Relaxed point defects in SbScCa2N4 (P2/c)

Each is one defect in a periodic cell, named by the atoms that it adds and removes. Nearby atoms may have rearranged, and its site needn't be the most stable one. Unless it was free, the lattice is the bulk crystal's, which may come from another functional.

Zn in place of one Sc atom (Ca24N48Sb12Sc11Zn, charge +1, atomic moments summing to 1.3 μB), loosely relaxed in r2SCAN+rVV10:
96
Lattice="9.7457 0 5.5477 7.7658 -6.5426 -5.1811 7.7658 6.5426 -5.1811" pbc="T T T"
Sb 15.082 0.831 -8.956
N 15.801 -0.762 -7.68
N 13.311 0.785 -7.679
N 13.255 -2.405 -7.633
Ca 11.17 -2.453 -6.428
Sb 14.071 -0.872 -6.36
Ca 11.154 0.845 -6.426
Ca 11.103 4.105 -6.401
Ca 17.041 0.822 -6.289
Sc 14.153 2.375 -6.309
Sb 19.904 -0.867 -6.248
N 8.998 -5.755 -5.167
N 9.097 -2.398 -5.237
N 9.039 0.804 -5.168
N 9.081 4.15 -5.224
N 14.903 -2.407 -5.1
N 12.297 -4.126 -4.988
N 12.365 -0.749 -5.038
N 20.645 0.728 -4.953
N 14.847 0.791 -5.037
N 12.299 2.45 -5.033
N 18.173 -0.786 -4.909
N 18.122 2.41 -4.851
Sb 7.29 0.886 -3.876
Ca 10.186 -4.064 -3.795
Ca 10.218 -0.809 -3.786
Ca 10.199 2.479 -3.776
Sc 7.274 4.054 -3.848
Ca 10.192 5.727 -3.763
Sc 13.115 -2.487 -3.714
Sb 13.11 0.865 -3.7
Sc 13.106 4.059 -3.731
Ca 16.041 -4.068 -3.646
Sc 18.951 -2.483 -3.599
Zn 7.728 -2.388 -3.646
Ca 16.026 -0.83 -3.642
Sb 18.914 0.841 -3.591
Ca 16.055 2.486 -3.627
Ca 21.877 -0.845 -3.533
N 5.547 0.788 -2.556
N 8.101 2.425 -2.575
N 8.132 -4.163 -2.519
N 13.934 -4.123 -2.453
N 8.061 -0.73 -2.514
N 13.926 2.435 -2.466
N 11.369 -5.764 -2.38
N 13.87 -0.753 -2.392
N 11.39 0.788 -2.389
N 13.864 5.781 -2.403
N 11.32 -2.403 -2.346
N 19.706 -0.755 -2.273
N 17.229 0.785 -2.277
N 19.772 2.448 -2.304
N 11.317 4.125 -2.328
N 17.153 -2.416 -2.192
N 17.155 4.152 -2.204
Ca 3.416 0.828 -1.274
Sc 6.312 2.506 -1.199
Sc 12.124 -4.03 -1.089
Ca 9.242 -2.468 -1.118
Sb 12.147 -0.852 -1.057
Sb 6.344 -0.775 -1.131
Ca 9.249 0.846 -1.129
Sc 12.145 2.502 -1.059
Ca 9.226 4.072 -1.124
Ca 15.049 -5.724 -1.039
Sc 18.04 -4.021 -0.967
Ca 15.06 -2.439 -0.982
Ca 15.049 0.882 -1.023
Ca 15.066 4.094 -0.997
Sb 17.982 -0.84 -0.929
Sc 17.982 2.502 -0.939
N 7.133 -2.427 0.06
N 7.065 0.765 0.136
N 12.92 -2.416 0.184
N 4.555 -0.747 0.182
N 12.969 4.129 0.203
N 10.412 -0.756 0.267
N 16.293 -0.594 0.304
N 12.936 0.729 0.281
N 10.373 2.408 0.329
N 16.201 2.471 0.435
N 16.266 5.804 0.396
N 16.049 -4.179 0.49
N 15.761 -3.029 1.22
Ca 8.273 -0.825 1.53
Sb 5.314 0.874 1.489
Ca 13.899 -4.221 1.554
Sc 11.185 -2.467 1.587
Ca 14.303 -0.977 1.577
Sb 11.206 0.844 1.589
Ca 14.097 2.448 1.637
N 11.97 -0.769 2.907
N 9.464 0.781 2.93
N 12 2.425 2.875
Sb 10.216 -0.834 4.242

Zn in place of one Sc atom (Ca24N48Sb12Sc11Zn, charge +3), loosely relaxed in r2SCAN+rVV10:
96
Lattice="9.7457 0 5.5477 7.7658 -6.5426 -5.1811 7.7658 6.5426 -5.1811" pbc="T T T"
Sb 15.123 0.793 -8.942
N 15.803 -0.777 -7.674
N 13.323 0.824 -7.728
N 13.256 -2.412 -7.63
Ca 11.168 -2.458 -6.428
Sb 14.073 -0.881 -6.353
Ca 11.149 0.838 -6.434
Ca 11.064 4.081 -6.402
Ca 17.053 0.813 -6.295
Sc 14.157 2.333 -6.293
Sb 19.911 -0.868 -6.246
N 8.999 -5.758 -5.158
N 9.096 -2.407 -5.224
N 9.006 0.776 -5.159
N 9.059 4.142 -5.219
N 14.903 -2.405 -5.105
N 12.311 -4.134 -4.983
N 12.365 -0.749 -5.049
N 20.649 0.735 -4.956
N 14.86 0.781 -5.041
N 12.301 2.444 -5.047
N 18.178 -0.79 -4.911
N 18.115 2.407 -4.85
Sb 7.296 0.859 -3.852
Ca 10.201 -4.067 -3.794
Ca 10.223 -0.812 -3.789
Ca 10.195 2.474 -3.778
Sc 7.272 4.039 -3.838
Ca 10.206 5.714 -3.777
Sc 13.107 -2.478 -3.715
Sb 13.109 0.861 -3.709
Sc 13.093 4.054 -3.739
Ca 16.06 -4.051 -3.631
Sc 18.96 -2.48 -3.605
Zn 7.786 -2.416 -3.616
Ca 16.037 -0.836 -3.647
Sb 18.912 0.833 -3.591
Ca 16.058 2.479 -3.627
Ca 21.871 -0.842 -3.53
N 8.086 2.408 -2.569
N 8.124 -4.172 -2.539
N 8.021 -0.747 -2.483
N 5.561 0.677 -2.508
N 13.933 2.438 -2.486
N 11.382 -5.776 -2.399
N 13.932 -4.108 -2.445
N 13.857 -0.741 -2.409
N 11.39 0.79 -2.396
N 13.869 5.795 -2.416
N 11.311 -2.402 -2.349
N 19.702 -0.76 -2.273
N 17.22 0.774 -2.264
N 19.763 2.44 -2.305
N 11.328 4.131 -2.345
N 17.157 -2.427 -2.171
N 17.145 4.143 -2.196
Ca 3.408 0.827 -1.262
Sc 6.325 2.537 -1.173
Sc 12.117 -4.034 -1.086
Ca 9.252 -2.481 -1.11
Sb 12.126 -0.848 -1.064
Ca 9.283 0.861 -1.126
Sc 12.155 2.502 -1.063
Ca 9.242 4.069 -1.122
Ca 15.051 -5.704 -1.032
Sc 18.063 -4.032 -0.969
Ca 15.002 -2.406 -1.046
Sb 6.423 -0.651 -1.044
Ca 15.046 0.872 -1.034
Ca 15.056 4.091 -1.001
Sb 17.993 -0.866 -0.929
Sc 17.97 2.484 -0.938
N 7.08 -2.386 -0.039
N 4.606 -0.778 0.09
N 12.905 -2.416 0.178
N 7.119 0.826 0.185
N 12.977 4.124 0.203
N 10.403 -0.756 0.27
N 16.264 -0.697 0.328
N 12.931 0.743 0.27
N 10.384 2.414 0.331
N 16.26 5.83 0.403
N 16.021 -4.017 0.485
N 16.189 2.415 0.453
N 15.792 -2.939 1.207
Ca 13.876 -4.199 1.533
Ca 8.286 -0.824 1.548
Sb 5.335 0.901 1.511
Sc 11.166 -2.47 1.587
Ca 14.186 -0.921 1.555
Sb 11.202 0.848 1.585
Ca 14.095 2.449 1.65
N 11.966 -0.774 2.906
N 9.466 0.779 2.946
N 12.006 2.42 2.876
Sb 10.212 -0.837 4.244

Zn in place of one Sc atom (Ca24N48Sb12Sc11Zn, atomic moments summing to 0.7 μB), loosely relaxed in r2SCAN+rVV10:
96
Lattice="9.7457 0 5.5477 7.7658 -6.5426 -5.1811 7.7658 6.5426 -5.1811" pbc="T T T"
Sb 15.036 0.854 -9.052
N 13.256 -2.413 -7.653
N 15.809 -0.761 -7.718
N 13.315 0.767 -7.709
Ca 11.156 4.071 -6.453
Ca 11.178 -2.472 -6.442
Sb 14.085 -0.851 -6.388
Ca 11.169 0.833 -6.445
Sc 14.101 2.495 -6.405
Sb 19.923 -0.861 -6.269
Ca 17.012 0.83 -6.321
N 9.076 -2.399 -5.262
N 9.011 -5.775 -5.188
N 9.015 0.773 -5.184
N 9.077 4.132 -5.249
N 14.908 -2.409 -5.121
N 12.355 -0.768 -5.057
N 14.845 0.77 -5.062
N 12.29 -4.13 -4.998
N 12.297 2.417 -5.005
N 18.195 -0.765 -4.936
N 20.679 0.766 -4.94
N 18.132 2.415 -4.883
Zn 7.275 -2.495 -3.869
Sc 7.282 4.047 -3.857
Ca 10.173 -4.06 -3.803
Ca 10.164 -0.834 -3.783
Sb 7.292 0.851 -3.842
Ca 10.202 2.47 -3.797
Ca 10.201 5.713 -3.799
Ca 16.037 -4.069 -3.667
Sc 13.118 -2.49 -3.728
Ca 16.033 -0.834 -3.67
Sb 13.115 0.856 -3.738
Ca 16.04 2.473 -3.681
Sc 13.123 4.048 -3.743
Sc 18.956 -2.501 -3.605
Ca 21.874 -0.832 -3.554
Sb 18.959 0.861 -3.614
N 8.097 -4.158 -2.591
N 8.111 2.423 -2.586
N 13.944 -4.126 -2.464
N 5.494 -2.406 -2.455
N 8.034 -0.739 -2.522
N 5.551 0.773 -2.527
N 13.949 2.413 -2.468
N 11.391 -5.774 -2.409
N 11.323 -2.414 -2.354
N 13.884 -0.77 -2.408
N 11.393 0.769 -2.409
N 19.79 2.414 -2.35
N 11.33 4.128 -2.355
N 13.881 5.772 -2.418
N 19.717 -0.773 -2.282
N 17.229 0.771 -2.284
N 17.162 -2.412 -2.219
N 17.168 4.127 -2.231
Ca 3.395 0.833 -1.268
Ca 9.218 -2.461 -1.178
Sb 6.339 -0.834 -1.203
Sc 6.32 2.497 -1.202
Sc 12.155 -4.044 -1.086
Sb 12.158 -0.856 -1.089
Ca 9.246 0.843 -1.134
Sc 12.156 2.497 -1.082
Ca 9.237 4.078 -1.144
Ca 15.064 -5.718 -1.029
Ca 15.096 -2.479 -0.988
Sb 17.989 -0.84 -0.971
Ca 15.065 0.835 -1.026
Sc 17.994 2.493 -0.962
Ca 15.077 4.07 -1.023
Sc 17.965 -4.053 -0.94
N 7.151 -2.413 0.049
N 4.6 -0.774 0.109
N 7.08 0.778 0.126
N 12.987 -2.41 0.182
N 10.437 -0.768 0.238
N 12.92 0.768 0.244
N 12.98 4.131 0.183
N 10.368 2.417 0.304
N 16.2 -4.175 0.41
N 16.295 -0.764 0.377
N 16.208 2.405 0.426
N 16.27 5.764 0.361
Ca 8.279 -0.835 1.501
Sb 5.35 0.862 1.45
Ca 14.136 -4.068 1.624
Sc 11.194 -2.493 1.56
Ca 14.145 -0.836 1.619
Sb 11.195 0.857 1.575
Ca 14.111 2.467 1.632
N 12.016 2.419 2.84
N 11.961 -0.769 2.886
N 9.468 0.763 2.891
Sb 10.228 -0.856 4.21

Zn in place of one Sc atom (Ca24N48Sb12Sc11Zn, charge +2, atomic moments summing to 0.7 μB), loosely relaxed in r2SCAN+rVV10:
96
Lattice="9.7457 0 5.5477 7.7658 -6.5426 -5.1811 7.7658 6.5426 -5.1811" pbc="T T T"
Sb 15.159 0.657 -8.871
N 13.357 0.808 -7.769
N 15.853 -0.842 -7.656
N 13.293 -2.417 -7.646
Ca 11.211 -2.472 -6.462
Ca 11.191 0.836 -6.466
Sc 14.072 2.509 -6.383
Ca 11.109 4.059 -6.405
Sb 14.09 -0.913 -6.316
Sb 19.929 -0.882 -6.265
Ca 17.038 0.81 -6.286
N 9.148 -2.444 -5.283
N 8.931 -5.751 -5.161
N 8.986 0.746 -5.171
N 9.031 4.136 -5.22
N 14.914 -2.446 -5.096
N 12.351 -0.787 -5.073
N 14.837 0.728 -5.07
N 12.299 -4.152 -5.011
N 12.303 2.379 -4.983
N 18.223 -0.786 -4.925
N 20.72 0.789 -4.933
N 18.127 2.394 -4.866
Ca 10.223 -4.092 -3.804
Sc 13.082 -2.516 -3.763
Ca 10.204 -0.848 -3.812
Sb 7.324 0.878 -3.775
Ca 10.218 2.445 -3.781
Sc 7.288 3.997 -3.847
Ca 10.241 5.68 -3.786
Ca 16.05 -4.111 -3.674
Zn 7.731 -2.557 -3.665
Ca 16.068 -0.845 -3.675
Sb 13.116 0.842 -3.728
Ca 16.038 2.44 -3.666
Sc 13.133 4.022 -3.726
Sc 18.978 -2.493 -3.649
Sb 18.994 0.866 -3.607
Ca 21.881 -0.818 -3.543
N 8.127 -4.224 -2.592
N 8.032 -0.799 -2.553
N 8.125 2.397 -2.567
N 13.934 -4.174 -2.478
N 13.849 -0.754 -2.455
N 5.561 0.746 -2.532
N 13.951 2.389 -2.453
N 11.393 -5.802 -2.398
N 11.313 -2.432 -2.369
N 11.379 0.753 -2.4
N 19.824 2.419 -2.356
N 13.9 5.744 -2.395
N 5.372 -2.411 -2.294
N 19.739 -0.776 -2.292
N 17.252 0.743 -2.274
N 11.34 4.106 -2.342
N 17.182 -2.477 -2.242
N 17.155 4.109 -2.207
Ca 3.44 0.796 -1.276
Ca 14.892 -2.436 -1.243
Sb 6.306 -0.899 -1.191
Sc 6.323 2.461 -1.182
Ca 15.001 -5.784 -1.07
Sc 12.131 -4.073 -1.07
Sc 18.129 -4.031 -1.056
Ca 9.25 -2.489 -1.125
Sb 12.118 -0.862 -1.094
Ca 9.241 0.801 -1.13
Sc 12.165 2.461 -1.08
Ca 9.258 4.033 -1.123
Sb 18.049 -0.912 -0.993
Ca 15.062 0.801 -1.02
Sc 17.994 2.463 -0.963
Ca 15.07 4.025 -1.014
N 7.163 -2.441 0.073
N 12.911 -2.419 0.145
N 7.077 0.737 0.115
N 16.115 -0.983 0.201
N 4.592 -0.772 0.157
N 12.993 4.113 0.193
N 10.406 -0.782 0.255
N 12.911 0.745 0.252
N 10.378 2.384 0.312
N 16.214 2.355 0.446
N 16.262 5.817 0.396
N 15.93 -2.218 0.763
Sb 5.346 0.827 1.441
Ca 8.276 -0.858 1.507
Ca 14.22 -3.906 1.621
Sc 11.191 -2.507 1.568
Ca 14.109 -0.886 1.628
Sb 11.19 0.827 1.562
Ca 14.109 2.443 1.632
N 11.925 -0.763 2.901
N 12.024 2.4 2.852
N 9.433 0.773 2.951
Sb 10.202 -0.864 4.211

Zn in place of one Sc atom (Ca52N104Sb26Sc25Zn, charge -1), relaxed in r2SCAN+rVV10:
208
Lattice="5.8372 -13.0853 0.1222 13.603 0 -5.0589 7.8171 6.5426 10.851" pbc="T T T"
Ca 16.083 -10.588 -3.654
Ca 16.091 -7.388 -3.671
Sb 13.128 -5.689 -3.731
Ca 16.042 -4.073 -3.672
Sc 13.122 -2.489 -3.733
Sb 18.958 -12.215 -3.61
Zn 18.941 -9.061 -3.6
N 13.951 -10.671 -2.467
N 13.946 -4.129 -2.465
N 8.046 -0.766 -2.529
N 11.339 -8.954 -2.352
N 13.882 -7.308 -2.407
N 11.396 -5.774 -2.407
N 13.88 -0.776 -2.406
N 11.385 0.766 -2.401
N 19.786 -10.718 -2.331
N 17.22 -5.76 -2.286
N 11.329 -2.414 -2.348
N 17.122 -8.943 -2.177
N 17.167 -2.409 -2.225
Ca 9.248 -9.01 -1.152
Sc 6.321 -4.053 -1.198
Sb 6.32 -0.854 -1.203
Ca 9.231 -12.246 -1.141
Sc 12.157 -10.592 -1.081
Sb 12.157 -7.395 -1.08
Ca 9.234 -5.711 -1.137
Sc 12.156 -4.048 -1.081
Ca 9.237 -2.469 -1.142
Sb 12.155 -0.849 -1.082
Ca 9.244 0.837 -1.144
Sc 18.003 -10.571 -0.996
Ca 15.067 -9.011 -1.012
Sb 17.987 -7.405 -0.976
Ca 15.08 -5.711 -1.025
Sc 17.994 -4.053 -0.963
Ca 15.074 -2.471 -1.021
Sb 17.994 -0.855 -0.96
Ca 15.073 0.831 -1.022
Ca 20.871 -9.015 -0.948
N 1.309 -2.413 -0.06
N 7.195 -8.943 0.011
N 7.09 -12.319 0.117
N 4.61 -7.283 0.114
N 7.094 -5.76 0.125
N 7.145 -2.409 0.063
N 4.593 -0.764 0.122
N 7.08 0.771 0.123
N 12.975 -8.955 0.19
N 10.43 -7.307 0.245
N 12.918 -5.773 0.246
N 4.532 -4.122 0.18
N 12.98 -2.414 0.187
N 10.426 -0.771 0.247
N 12.913 0.765 0.249
N 10.362 -10.67 0.304
N 18.823 -8.958 0.307
N 10.366 -4.127 0.305
N 18.82 -2.411 0.31
N 16.2 -10.674 0.435
N 16.267 -7.305 0.376
N 18.753 -5.77 0.369
N 16.202 -4.125 0.427
N 16.269 -0.768 0.369
N 16.202 2.414 0.423
N 22.1 -7.31 0.485
Sb 5.355 -5.703 1.448
Sc 5.355 -2.495 1.448
Ca 2.434 -0.825 1.388
Sb 5.348 0.861 1.447
Ca 8.227 -10.585 1.492
Ca 8.218 -7.39 1.51
Ca 8.271 -4.075 1.51
Ca 8.272 -0.832 1.51
Ca 14.107 -10.613 1.634
Sc 11.179 -9.033 1.568
Ca 14.108 -7.374 1.634
Sb 11.185 -5.69 1.569
Ca 14.11 -4.072 1.632
Sc 11.19 -2.492 1.57
Ca 14.109 -0.833 1.632
Sb 11.191 0.86 1.566
Ca 14.107 2.472 1.62
Sc 17.032 -9.037 1.685
Ca 19.948 -7.377 1.745
Sb 17.03 -5.688 1.688
Sc 17.03 -2.493 1.692
Sb 17.03 0.858 1.691
Sc 22.859 -9.034 1.805
Ca 19.949 -4.069 1.756
Ca 19.95 -0.833 1.756
N 6.179 -4.122 2.717
N 12.013 -10.669 2.837
N 6.1 -7.282 2.785
N 12.014 -4.13 2.838
N 6.116 -0.764 2.774
N 3.628 0.771 2.773
N 12.019 2.415 2.84
N 11.948 -7.31 2.897
N 9.461 -5.777 2.894
N 11.952 -0.767 2.898
N 9.466 0.768 2.9
N 9.392 -8.953 2.952
N 17.792 -7.309 3.02
N 15.303 -5.772 3.02
N 17.855 -4.127 2.961
N 9.401 -2.413 2.958
N 17.792 -0.766 3.019
N 15.304 0.769 3.017
N 17.855 2.415 2.957
N 15.238 -8.955 3.079
N 23.626 -7.311 3.138
N 21.142 -5.774 3.141
N 15.24 -2.412 3.078
N 21.144 0.769 3.142
N 15.24 4.131 3.076
N 21.082 -2.411 3.204
Sc 4.378 2.496 4.093
Sb 10.217 -7.399 4.218
Ca 7.306 -5.704 4.164
Sc 10.227 -4.048 4.225
Ca 7.308 -2.468 4.162
Sb 10.228 -0.854 4.224
Ca 7.307 0.836 4.161
Sc 10.229 2.495 4.22
Ca 13.142 -9.012 4.281
Sb 16.066 -7.396 4.344
Ca 13.144 -5.708 4.285
Sc 16.065 -4.048 4.346
Ca 13.146 -2.47 4.286
Sb 16.066 -0.854 4.346
Ca 13.148 0.835 4.283
Sc 16.065 2.495 4.342
Ca 13.147 4.074 4.28
Ca 18.988 -5.707 4.403
Ca 18.988 -2.47 4.407
Ca 18.987 0.834 4.405
Ca 18.985 4.073 4.404
Sb 21.902 -7.397 4.466
Ca 24.825 -5.711 4.529
Sc 21.915 -4.047 4.473
Sb 21.913 -0.855 4.472
N 5.152 0.769 5.425
N 11.049 -8.955 5.485
N 10.987 -5.774 5.548
N 11.054 -2.412 5.491
N 10.991 0.769 5.55
N 11.054 4.13 5.488
N 8.439 -4.125 5.61
N 16.893 -2.412 5.61
N 8.502 -0.765 5.551
N 8.438 2.415 5.607
N 16.892 4.13 5.609
N 14.339 -7.309 5.669
N 16.828 -5.774 5.668
N 14.273 -4.127 5.727
N 22.738 -2.411 5.737
N 14.339 -0.767 5.668
N 16.829 0.77 5.667
N 14.278 2.416 5.728
N 20.178 -7.308 5.792
N 22.666 -5.772 5.793
N 20.181 -0.767 5.792
N 22.67 0.765 5.795
N 20.178 5.767 5.791
N 20.117 -4.126 5.851
N 20.115 2.411 5.852
N 25.946 -4.174 5.964
Ca 6.343 2.473 6.81
Ca 12.18 -7.376 6.934
Sb 9.264 -5.685 6.874
Ca 12.186 -4.07 6.948
Sc 9.271 -2.492 6.885
Ca 12.183 -0.834 6.945
Sb 9.265 0.859 6.875
Ca 12.186 2.473 6.935
Sc 9.264 4.053 6.874
Sb 15.101 -5.681 7.001
Sc 15.098 -2.494 7.004
Sb 15.102 0.854 7
Sc 15.103 4.051 6.997
Ca 18.02 -7.373 7.058
Sb 20.946 -5.681 7.119
Ca 18.024 -4.07 7.055
Sc 20.95 -2.49 7.121
Ca 18.022 -0.831 7.055
Ca 18.022 2.472 7.058
Ca 18.023 5.717 7.056
N 10.091 -4.129 8.144
N 10.09 2.417 8.139
N 10.029 -0.767 8.204
N 15.865 -7.313 8.32
N 13.379 -5.777 8.318
N 15.929 -4.13 8.254
N 15.864 -0.761 8.311
N 13.379 0.773 8.321
N 15.93 2.418 8.261
N 7.475 4.129 8.257
N 19.215 -5.772 8.443
N 13.307 -2.415 8.382
N 13.313 4.133 8.379
Sc 8.301 2.496 9.527
Sb 8.301 5.694 9.527
Ca 11.258 -2.472 9.637
Ca 11.223 0.839 9.584
Ca 11.22 4.076 9.588
Sc 14.128 -4.024 9.688
Sb 14.144 -0.864 9.667
